Relaxed point defects in Be4Se3Te (P3m1)

Each is one defect in a periodic cell, named by the atoms that it adds and removes. Nearby atoms may have rearranged, and its site needn't be the most stable one. Unless it was free, the lattice is the bulk crystal's, which may come from another functional.

One interstitial H atom (Be108HSe81Te27, charge +1), loosely relaxed in r2SCAN+rVV10:
217
Lattice="11.1671 0 0 5.5835 9.671 0 0 0 36.789" pbc="T T T"
Be 3.71 2.137 0.026
Be 7.415 2.144 0.036
Be 11.165 2.135 0.028
Be 5.565 5.362 0.026
Be 9.259 5.381 0.039
Be 13.049 5.385 0.036
Be 7.431 8.57 0.028
Be 11.157 8.587 0.025
Be 14.884 8.583 0.032
Se 3.708 2.137 2.235
Se 7.428 2.138 2.241
Se 11.158 2.139 2.235
Se 5.57 5.36 2.235
Se 9.292 5.36 2.241
Se 13.021 5.366 2.24
Se 7.434 8.582 2.236
Se 11.156 8.585 2.235
Se 14.879 8.586 2.239
Be 1.857 1.065 2.976
Be 5.573 1.066 2.977
Be 9.297 1.068 2.976
Be 3.718 4.29 2.978
Be 7.432 4.289 2.979
Be 11.163 4.293 2.976
Be 5.577 7.513 2.977
Be 9.301 7.517 2.976
Be 13.021 7.519 2.978
Se 1.859 1.071 5.202
Se 5.581 1.072 5.204
Se 9.304 1.073 5.203
Se 3.721 4.295 5.205
Se 7.443 4.297 5.205
Se 11.166 4.297 5.202
Se 5.582 7.519 5.204
Se 9.305 7.52 5.203
Se 13.026 7.521 5.204
Be 3.716 2.143 5.942
Be 7.438 2.144 5.941
Be 11.162 2.144 5.941
Be 5.578 5.367 5.942
Be 9.3 5.368 5.941
Be 13.024 5.368 5.941
Be 7.439 8.59 5.941
Be 11.161 8.591 5.943
Be 14.884 8.591 5.941
Se 3.715 2.142 8.172
Se 7.437 2.142 8.172
Se 11.16 2.142 8.172
Se 5.576 5.366 8.173
Se 9.298 5.366 8.171
Se 13.021 5.366 8.172
Se 7.437 8.589 8.172
Se 11.16 8.59 8.173
Se 14.882 8.589 8.172
Be 1.859 1.071 8.904
Be 5.581 1.072 8.905
Be 9.303 1.071 8.904
Be 3.72 4.295 8.904
Be 7.442 4.295 8.904
Be 11.164 4.296 8.903
Be 5.581 7.519 8.904
Be 9.303 7.519 8.904
Be 13.025 7.519 8.904
Se 1.863 1.076 11.138
Se 5.586 1.076 11.139
Se 9.309 1.076 11.139
Se 3.725 4.3 11.139
Se 7.447 4.3 11.139
Se 11.17 4.299 11.137
Se 5.586 7.523 11.139
Se 9.308 7.523 11.138
Se 13.031 7.524 11.139
Be 3.721 2.147 11.865
Be 7.443 2.147 11.866
Be 11.165 2.147 11.866
Be 5.582 5.371 11.866
Be 9.305 5.371 11.865
Be 13.027 5.371 11.866
Be 7.443 8.594 11.865
Be 11.165 8.594 11.865
Be 14.888 8.594 11.866
Se 3.718 2.145 14.104
Se 7.441 2.145 14.105
Se 11.163 2.145 14.105
Se 5.58 5.368 14.105
Se 9.302 5.369 14.104
Se 13.024 5.369 14.104
Se 7.441 8.592 14.104
Se 11.163 8.592 14.104
Se 14.885 8.592 14.105
Be 1.861 1.074 14.828
Be 5.584 1.074 14.827
Be 9.307 1.074 14.828
Be 3.722 4.298 14.828
Be 7.445 4.298 14.827
Be 11.167 4.298 14.828
Be 5.584 7.522 14.827
Be 9.306 7.522 14.828
Be 13.028 7.521 14.828
Se 1.867 1.078 17.072
Se 5.589 1.079 17.071
Se 9.311 1.079 17.071
Se 3.728 4.302 17.071
Se 7.45 4.302 17.07
Se 11.173 4.302 17.072
Se 5.589 7.525 17.071
Se 9.312 7.526 17.071
Se 13.034 7.526 17.071
Be 3.724 2.149 17.791
Be 7.446 2.149 17.791
Be 11.168 2.149 17.79
Be 5.585 5.373 17.791
Be 9.307 5.373 17.791
Be 13.03 5.373 17.791
Be 7.446 8.596 17.791
Be 11.169 8.597 17.791
Be 14.891 8.597 17.79
Se 3.721 2.146 20.039
Se 7.444 2.146 20.039
Se 11.166 2.146 20.038
Se 5.583 5.371 20.039
Se 9.304 5.37 20.039
Se 13.027 5.371 20.039
Se 7.443 8.594 20.039
Se 11.166 8.594 20.039
Se 14.889 8.594 20.038
Be 1.865 1.076 20.755
Be 5.587 1.076 20.756
Be 9.309 1.076 20.756
Be 3.726 4.299 20.755
Be 7.448 4.299 20.756
Be 11.17 4.299 20.755
Be 5.587 7.523 20.757
Be 9.309 7.523 20.755
Be 13.033 7.524 20.756
Se 1.869 1.078 23.008
Se 5.593 1.079 23.01
Se 9.315 1.08 23.009
Se 3.731 4.302 23.007
Se 7.452 4.301 23.009
Se 11.176 4.303 23.008
Se 5.591 7.527 23.01
Se 9.314 7.527 23.008
Se 13.038 7.529 23.009
Be 3.726 2.149 23.722
Be 7.45 2.149 23.726
Be 11.172 2.15 23.721
Be 5.587 5.373 23.723
Be 9.309 5.374 23.72
Be 13.034 5.375 23.72
Be 7.449 8.596 23.724
Be 11.171 8.597 23.723
Be 14.895 8.601 23.726
Se 3.725 2.145 25.98
Se 7.447 2.144 25.987
Se 11.172 2.149 25.983
Se 5.584 5.368 25.981
Se 9.303 5.369 25.979
Se 13.034 5.375 25.977
Se 7.446 8.591 25.984
Se 11.167 8.594 25.981
Se 14.893 8.601 25.987
Be 1.87 1.072 26.666
Be 5.588 1.073 26.681
Be 9.317 1.084 26.677
Be 3.727 4.297 26.676
Be 7.448 4.297 26.68
Be 11.175 4.307 26.653
Be 5.588 7.52 26.677
Be 9.313 7.519 26.677
Be 13.034 7.529 26.674
Te 1.887 1.06 29.14
Te 5.594 1.07 29.146
Te 3.729 4.295 29.14
Te 7.447 4.295 29.146
Te 11.182 4.345 29.119
Te 5.588 7.514 29.14
Te 9.316 7.518 29.143
Te 13.039 7.544 29.136
Te 9.321 1.089 29.17
Be 11.208 2.199 29.962
Be 13.046 5.394 30.05
Be 3.732 2.146 30.072
Be 7.439 2.148 30.083
Be 5.582 5.364 30.075
Be 9.303 5.365 30.059
Be 7.445 8.574 30.065
Be 11.169 8.591 30.076
Be 14.902 8.597 30.068
Te 11.128 1.989 32.48
Te 3.672 2.125 32.499
Te 7.393 2.13 32.51
Te 5.561 5.343 32.501
Te 9.279 5.301 32.493
Te 13.045 5.392 32.478
Te 7.455 8.499 32.491
Te 11.158 8.573 32.5
Te 14.905 8.601 32.495
Be 5.538 1.049 33.447
Be 3.706 4.273 33.446
Be 5.575 7.485 33.449
Be 9.331 7.466 33.447
Be 13.033 7.543 33.445
Be 1.898 0.938 33.457
Be 9.212 1.058 33.506
Be 7.409 4.271 33.46
Be 11.175 4.484 33.501
H 11.678 3.078 33.766
Te 1.856 1.051 35.857
Te 5.568 1.066 35.854
Te 9.29 1.077 35.886
Te 3.713 4.284 35.853
Te 7.43 4.29 35.861
Te 11.165 4.321 35.908
Te 5.573 7.51 35.855
Te 9.302 7.512 35.853
Te 13.027 7.527 35.852

One interstitial H atom (Be108HSe81Te27, charge -1), loosely relaxed in r2SCAN+rVV10:
217
Lattice="11.1671 0 0 5.5835 9.671 0 0 0 36.789" pbc="T T T"
Be 3.719 2.149 -0.001
Be 7.436 2.146 -0.002
Be 11.164 2.147 0
Be 5.58 5.367 -0.003
Be 9.305 5.374 -0.002
Be 13.017 5.37 0.001
Be 7.44 8.594 0
Be 11.16 8.591 0.001
Be 14.887 8.597 -0.003
Se 3.718 2.146 2.23
Se 7.438 2.146 2.229
Se 11.161 2.147 2.232
Se 5.578 5.368 2.228
Se 9.299 5.368 2.23
Se 13.024 5.368 2.231
Se 7.44 8.592 2.231
Se 11.16 8.594 2.231
Se 14.883 8.592 2.23
Be 1.861 1.075 2.949
Be 9.304 1.075 2.949
Be 5.582 7.521 2.95
Be 13.026 7.522 2.949
Be 5.583 1.076 2.952
Be 3.722 4.298 2.952
Be 7.442 4.298 2.952
Be 11.166 4.299 2.95
Be 9.305 7.522 2.95
Se 1.863 1.078 5.197
Se 5.587 1.079 5.2
Se 9.31 1.077 5.196
Se 3.726 4.301 5.2
Se 7.448 4.302 5.199
Se 11.17 4.302 5.197
Se 5.587 7.527 5.197
Se 9.309 7.525 5.197
Se 13.03 7.525 5.197
Be 3.72 2.148 5.923
Be 7.445 2.149 5.923
Be 11.166 2.15 5.924
Be 5.582 5.374 5.923
Be 9.305 5.372 5.924
Be 13.027 5.373 5.924
Be 7.445 8.597 5.924
Be 11.165 8.597 5.924
Be 14.887 8.596 5.923
Se 3.719 2.147 8.166
Se 7.441 2.147 8.165
Se 11.163 2.145 8.167
Se 5.58 5.37 8.165
Se 9.301 5.369 8.166
Se 13.025 5.369 8.166
Se 7.44 8.593 8.167
Se 11.163 8.594 8.167
Se 14.886 8.593 8.166
Be 1.862 1.075 8.895
Be 5.584 1.076 8.895
Be 9.306 1.075 8.895
Be 3.724 4.299 8.895
Be 7.444 4.299 8.895
Be 11.167 4.299 8.894
Be 5.584 7.522 8.895
Be 9.306 7.522 8.894
Be 13.028 7.522 8.894
Se 1.866 1.078 11.132
Se 5.588 1.078 11.133
Se 9.31 1.079 11.133
Se 3.727 4.302 11.133
Se 7.449 4.302 11.133
Se 11.171 4.301 11.132
Se 5.587 7.525 11.133
Se 9.31 7.526 11.132
Se 13.033 7.525 11.132
Be 3.723 2.15 11.864
Be 7.444 2.149 11.865
Be 11.167 2.149 11.864
Be 5.584 5.373 11.865
Be 9.306 5.373 11.863
Be 13.028 5.373 11.863
Be 7.444 8.597 11.864
Be 11.167 8.596 11.863
Be 14.889 8.597 11.864
Se 3.719 2.146 14.097
Se 7.441 2.146 14.098
Se 11.163 2.146 14.097
Se 5.58 5.37 14.098
Se 9.302 5.37 14.096
Se 13.024 5.37 14.096
Se 7.441 8.594 14.097
Se 11.163 8.593 14.095
Se 14.885 8.594 14.097
Be 1.862 1.075 14.833
Be 5.584 1.075 14.832
Be 9.307 1.075 14.833
Be 3.723 4.299 14.831
Be 7.446 4.299 14.833
Be 11.167 4.299 14.831
Be 5.584 7.523 14.833
Be 9.307 7.523 14.832
Be 13.029 7.523 14.832
Se 1.865 1.079 17.061
Se 5.588 1.079 17.06
Se 9.309 1.078 17.062
Se 3.727 4.302 17.059
Se 7.447 4.302 17.061
Se 11.17 4.303 17.059
Se 5.587 7.526 17.062
Se 9.31 7.525 17.06
Se 13.032 7.526 17.06
Be 7.444 2.15 17.805
Be 11.165 2.15 17.8
Be 3.723 2.15 17.799
Be 5.582 5.374 17.804
Be 9.304 5.372 17.8
Be 13.027 5.372 17.798
Be 7.444 8.596 17.799
Be 11.165 8.597 17.798
Be 14.889 8.597 17.803
Se 3.719 2.148 20.022
Se 7.44 2.146 20.028
Se 11.161 2.146 20.024
Se 5.577 5.372 20.028
Se 9.299 5.368 20.024
Se 13.021 5.367 20.021
Se 7.44 8.594 20.022
Se 11.159 8.594 20.021
Se 14.884 8.595 20.028
Be 1.863 1.077 20.761
Be 5.583 1.074 20.77
Be 9.304 1.078 20.782
Be 3.72 4.302 20.77
Be 7.44 4.299 20.778
Be 11.164 4.299 20.766
Be 5.584 7.524 20.78
Be 9.305 7.52 20.764
Be 13.021 7.519 20.758
Se 1.869 1.082 22.98
Se 5.583 1.073 22.989
Se 9.301 1.086 23
Se 3.72 4.306 22.99
Se 7.441 4.302 22.993
Se 11.163 4.301 22.99
Se 5.587 7.523 22.999
Se 9.306 7.521 22.987
Se 13.017 7.518 22.977
Be 11.167 2.143 23.721
Be 3.729 2.156 23.727
Be 9.292 5.366 23.738
Be 13.019 5.368 23.733
Be 7.442 8.601 23.72
Be 11.158 8.594 23.732
Be 14.88 8.596 23.692
Be 7.418 2.164 23.794
Be 5.58 5.356 23.793
Se 11.244 2.174 25.944
Se 14.761 8.529 25.891
Se 7.512 8.646 25.941
Se 7.45 2.14 25.973
Se 3.762 2.177 25.955
Se 5.574 5.399 25.977
Se 9.277 5.355 25.969
Se 13.006 5.357 25.97
Se 11.144 8.591 25.968
Be 1.948 1.124 26.638
Be 5.631 1.121 26.631
Be 7.35 4.249 26.604
Be 3.779 4.327 26.635
Be 11.147 4.299 26.668
Be 9.303 7.506 26.664
Be 12.972 7.494 26.681
Be 9.957 0.641 26.933
Be 5.538 8.249 26.917
H 16.657 9.589 27.449
Te 1.872 1.08 29.125
Te 5.581 1.071 29.116
Te 3.716 4.296 29.12
Te 7.433 4.291 29.106
Te 11.156 4.29 29.131
Te 9.296 7.514 29.129
Te 13.024 7.52 29.139
Te 9.294 1.068 29.215
Te 5.574 7.509 29.219
Be 9.284 5.358 30.044
Be 13.018 5.362 30.047
Be 11.153 8.593 30.046
Be 3.723 2.146 30.054
Be 11.173 2.138 30.074
Be 7.417 2.158 30.053
Be 5.578 5.339 30.061
Be 7.441 8.603 30.072
Be 14.878 8.586 30.122
Te 3.723 2.149 32.492
Te 7.437 2.146 32.493
Te 11.168 2.143 32.506
Te 5.577 5.362 32.499
Te 9.295 5.366 32.486
Te 13.022 5.367 32.487
Te 7.442 8.597 32.505
Te 11.159 8.593 32.486
Te 14.876 8.587 32.538
Be 1.868 1.078 33.423
Be 5.582 1.072 33.415
Be 9.301 1.08 33.421
Be 3.718 4.297 33.419
Be 7.442 4.295 33.419
Be 11.163 4.299 33.411
Be 5.586 7.515 33.422
Be 9.305 7.518 33.412
Be 13.012 7.513 33.426
Te 1.863 1.076 35.849
Te 5.579 1.07 35.845
Te 9.304 1.08 35.849
Te 3.715 4.302 35.849
Te 7.45 4.299 35.848
Te 11.163 4.297 35.841
Te 5.583 7.52 35.85
Te 9.303 7.525 35.842
Te 13.027 7.523 35.852

One interstitial H atom (Be108HSe81Te27, atomic moments summing to 0.6 μB), loosely relaxed in r2SCAN+rVV10:
217
Lattice="11.1671 0 0 5.5835 9.671 0 0 0 36.789" pbc="T T T"
Be 11.14 2.147 0.017
Be 7.417 2.15 0.004
Be 5.542 5.371 0.004
Be 9.219 5.394 0.043
Be 13.003 5.371 0.016
Be 7.412 8.606 -0.003
Be 11.137 8.605 -0.002
Se 3.691 2.148 2.219
Se 7.419 2.143 2.227
Se 11.136 2.145 2.237
Se 5.552 5.372 2.228
Se 13.001 5.375 2.235
Se 7.415 8.597 2.222
Se 11.141 8.593 2.221
Se 14.859 8.595 2.215
Se 9.265 5.379 2.251
Be 1.836 1.076 2.955
Be 5.559 1.075 2.95
Be 9.283 1.071 2.96
Be 3.698 4.3 2.954
Be 7.414 4.297 2.961
Be 11.141 4.302 2.962
Be 5.557 7.527 2.953
Be 9.28 7.534 2.962
Be 13.007 7.527 2.961
Se 1.847 1.081 5.196
Se 5.564 1.082 5.194
Se 9.289 1.081 5.2
Se 3.706 4.302 5.194
Se 7.425 4.302 5.199
Se 11.149 4.304 5.202
Se 5.568 7.527 5.195
Se 9.288 7.532 5.2
Se 13.012 7.528 5.202
Be 3.702 2.152 5.929
Be 7.422 2.15 5.927
Be 11.149 2.15 5.928
Be 5.562 5.374 5.928
Be 9.284 5.377 5.928
Be 13.01 5.374 5.928
Be 7.424 8.601 5.929
Be 11.147 8.601 5.927
Be 14.871 8.599 5.928
Se 3.705 2.147 8.171
Se 7.426 2.148 8.168
Se 11.148 2.148 8.169
Se 5.566 5.372 8.169
Se 9.286 5.37 8.169
Se 13.011 5.371 8.169
Se 7.426 8.595 8.17
Se 11.149 8.597 8.168
Se 14.872 8.595 8.169
Be 1.848 1.077 8.896
Be 5.571 1.077 8.898
Be 9.292 1.076 8.896
Be 3.71 4.3 8.897
Be 7.431 4.3 8.899
Be 11.154 4.3 8.895
Be 5.57 7.524 8.897
Be 9.293 7.524 8.896
Be 13.015 7.524 8.895
Se 1.856 1.079 11.138
Se 5.579 1.077 11.139
Se 9.302 1.077 11.138
Se 3.716 4.301 11.139
Se 7.44 4.302 11.141
Se 11.164 4.301 11.137
Se 5.579 7.527 11.139
Se 9.301 7.526 11.137
Se 13.024 7.526 11.137
Be 3.715 2.148 11.864
Be 7.437 2.148 11.865
Be 11.159 2.149 11.864
Be 5.575 5.373 11.863
Be 9.3 5.373 11.863
Be 13.02 5.374 11.865
Be 7.437 8.597 11.864
Be 11.159 8.595 11.865
Be 14.881 8.596 11.865
Se 3.714 2.144 14.106
Se 7.437 2.144 14.106
Se 11.159 2.144 14.106
Se 5.576 5.367 14.105
Se 9.297 5.368 14.105
Se 13.02 5.367 14.106
Se 7.437 8.591 14.106
Se 11.159 8.59 14.106
Se 14.881 8.591 14.107
Be 1.858 1.072 14.832
Be 5.58 1.072 14.831
Be 9.303 1.073 14.832
Be 3.719 4.296 14.832
Be 7.441 4.296 14.832
Be 11.163 4.296 14.831
Be 5.58 7.519 14.832
Be 9.302 7.519 14.833
Be 13.025 7.519 14.832
Se 1.863 1.072 17.074
Se 5.585 1.074 17.073
Se 9.309 1.073 17.074
Se 3.725 4.296 17.074
Se 7.446 4.296 17.074
Se 11.169 4.297 17.073
Se 5.586 7.52 17.073
Se 9.308 7.519 17.074
Se 13.029 7.519 17.074
Be 3.72 2.143 17.801
Be 7.443 2.143 17.8
Be 11.166 2.144 17.802
Be 5.582 5.367 17.802
Be 9.304 5.366 17.802
Be 13.027 5.366 17.801
Be 7.443 8.59 17.801
Be 11.165 8.592 17.801
Be 14.887 8.59 17.8
Se 3.719 2.137 20.043
Se 7.439 2.136 20.041
Se 11.162 2.136 20.043
Se 5.579 5.36 20.044
Se 9.302 5.36 20.043
Se 13.023 5.361 20.043
Se 7.439 8.584 20.042
Se 11.163 8.585 20.043
Se 14.885 8.585 20.042
Be 1.861 1.065 20.772
Be 5.583 1.065 20.774
Be 9.304 1.066 20.772
Be 3.722 4.289 20.772
Be 7.445 4.288 20.772
Be 11.167 4.288 20.773
Be 5.583 7.512 20.772
Be 9.306 7.513 20.77
Be 13.028 7.513 20.773
Se 1.863 1.062 23.014
Se 5.587 1.066 23.017
Se 9.31 1.065 23.014
Se 3.728 4.29 23.014
Se 7.449 4.29 23.014
Se 11.171 4.288 23.015
Se 5.589 7.513 23.014
Se 9.308 7.512 23.012
Se 13.031 7.513 23.015
Be 3.72 2.136 23.74
Be 7.445 2.137 23.742
Be 11.167 2.135 23.744
Be 5.586 5.36 23.745
Be 9.306 5.36 23.743
Be 13.029 5.359 23.742
Be 7.446 8.581 23.748
Be 11.163 8.583 23.742
Be 14.89 8.582 23.74
Se 3.72 2.131 25.982
Se 7.439 2.132 25.986
Se 11.164 2.129 25.987
Se 5.588 5.353 25.989
Se 9.304 5.356 25.988
Se 13.029 5.356 25.985
Se 7.447 8.573 25.994
Se 11.161 8.581 25.986
Se 14.887 8.576 25.982
Be 1.865 1.056 26.692
Be 5.582 1.061 26.696
Be 9.303 1.057 26.688
Be 3.73 4.283 26.69
Be 7.455 4.283 26.704
Be 11.17 4.285 26.686
Be 5.586 7.506 26.695
Be 9.312 7.502 26.71
Be 13.027 7.512 26.687
Te 1.872 1.052 29.136
Te 5.587 1.066 29.144
Te 9.303 1.059 29.132
Te 3.746 4.287 29.134
Te 11.184 4.282 29.126
Te 5.591 7.506 29.142
Te 13.032 7.519 29.13
Te 7.474 4.289 29.157
Te 9.315 7.492 29.165
Be 11.167 2.125 30.034
Be 13.041 5.364 30.025
Be 3.72 2.138 30.07
Be 7.445 2.135 30.077
Be 9.34 5.342 30.112
Be 5.604 5.356 30.075
Be 7.449 8.573 30.077
Be 11.168 8.585 30.074
Be 14.893 8.579 30.068
Te 11.15 2.071 32.435
Te 13.088 5.404 32.43
Te 7.438 2.125 32.499
Te 3.698 2.151 32.488
Te 9.411 5.313 32.542
Te 5.657 5.358 32.493
Te 7.47 8.539 32.493
Te 11.163 8.585 32.493
Te 14.889 8.577 32.49
Be 1.852 1.037 33.403
Be 5.562 1.072 33.419
Be 9.296 1.054 33.424
Be 3.761 4.315 33.397
Be 7.513 4.276 33.432
Be 5.589 7.509 33.42
Be 9.331 7.476 33.437
Be 13.021 7.523 33.429
Be 11.354 4.165 33.512
H 12.584 3.602 34.125
Te 1.832 1.084 35.83
Te 5.558 1.089 35.837
Te 9.282 1.081 35.842
Te 3.695 4.308 35.821
Te 7.403 4.299 35.844
Te 5.565 7.516 35.838
Te 12.997 7.519 35.844
Te 11.1 4.326 35.939
Te 9.28 7.526 35.854
Be 3.691 2.157 36.78
Be 14.864 8.592 36.779
